Relaxed crystal structures

Y5AsS4 (Immm), relaxed in r2SCAN:
{"group": "Immm", "cell": {"a": 3.97, "b": 5.586, "c": 19.679}, "sites": [["Y", "2a", 0, 0, 0], ["Y", "4i", 0, 0, 0.2004], ["Y", "4i", 0, 0, 0.3975], ["As", "2d", 0.5, 0, 0.5], ["S", "4j", 0.5, 0, 0.101], ["S", "4j", 0.5, 0, 0.2985]]}

La5AsS4 (I4/mmm), relaxed in r2SCAN:
{"group": "I4/mmm", "cell": {"a": 4.212, "c": 29.763}, "sites": [["La", "2a", 0, 0, 0], ["La", "4e", 0, 0, 0.2008], ["La", "4e", 0, 0, 0.3983], ["As", "2b", 0, 0, 0.5], ["S", "4e", 0, 0, 0.1011], ["S", "4e", 0, 0, 0.2994]]}

Th5SiS4 (Immm), relaxed in r2SCAN:
{"group": "Immm", "cell": {"a": 4.128, "b": 5.791, "c": 20.343}, "sites": [["Th", "2a", 0, 0, 0], ["Th", "4i", 0, 0, 0.2009], ["Th", "4i", 0, 0, 0.3985], ["Si", "2d", 0.5, 0, 0.5], ["S", "4j", 0.5, 0, 0.1006], ["S", "4j", 0.5, 0, 0.2981]]}

Sc5AsS4 (Immm), relaxed in r2SCAN:
{"group": "Immm", "cell": {"a": 3.726, "b": 5.267, "c": 18.601}, "sites": [["Sc", "2a", 0, 0, 0], ["Sc", "4i", 0, 0, 0.2004], ["Sc", "4i", 0, 0, 0.3975], ["As", "2d", 0.5, 0, 0.5], ["S", "4j", 0.5, 0, 0.1011], ["S", "4j", 0.5, 0, 0.2984]]}

Th5AsS4 (Immm), relaxed in r2SCAN:
{"group": "Immm", "cell": {"a": 4.102, "b": 5.787, "c": 20.378}, "sites": [["Th", "2a", 0, 0, 0], ["Th", "4i", 0, 0, 0.1995], ["Th", "4i", 0, 0, 0.3961], ["As", "2d", 0.5, 0, 0.5], ["S", "4j", 0.5, 0, 0.0998], ["S", "4j", 0.5, 0, 0.2973]]}

Y5BeS4 (I4/m), relaxed in r2SCAN:
{"group": "I4/m", "cell": {"a": 8.796, "c": 5.554}, "sites": [["Y", "2a", 0, 0, 0], ["Y", "8h", 0.2065, 0.4019, 0], ["Be", "2b", 0, 0, 0.5], ["S", "8h", 0.0971, 0.6962, 0]]}

Y5AlS4 (I4/m), relaxed in r2SCAN:
{"group": "I4/m", "cell": {"a": 8.93, "c": 5.628}, "sites": [["Y", "2a", 0, 0, 0], ["Y", "8h", 0.1968, 0.399, 0], ["Al", "2b", 0, 0, 0.5], ["S", "8h", 0.1003, 0.697, 0]]}

La5IrS4 (I4/mmm), relaxed in r2SCAN:
{"group": "I4/mmm", "cell": {"a": 4.193, "c": 29.434}, "sites": [["La", "2a", 0, 0, 0], ["La", "4e", 0, 0, 0.2021], ["La", "4e", 0, 0, 0.4035], ["Ir", "2b", 0, 0, 0.5], ["S", "4e", 0, 0, 0.1019], ["S", "4e", 0, 0, 0.3024]]}

Th5BS4 (I4/m), relaxed in r2SCAN:
{"group": "I4/m", "cell": {"a": 9.053, "c": 5.708}, "sites": [["Th", "2a", 0, 0, 0], ["Th", "8h", 0.2168, 0.403, 0], ["B", "2b", 0, 0, 0.5], ["S", "8h", 0.0963, 0.6967, 0]]}
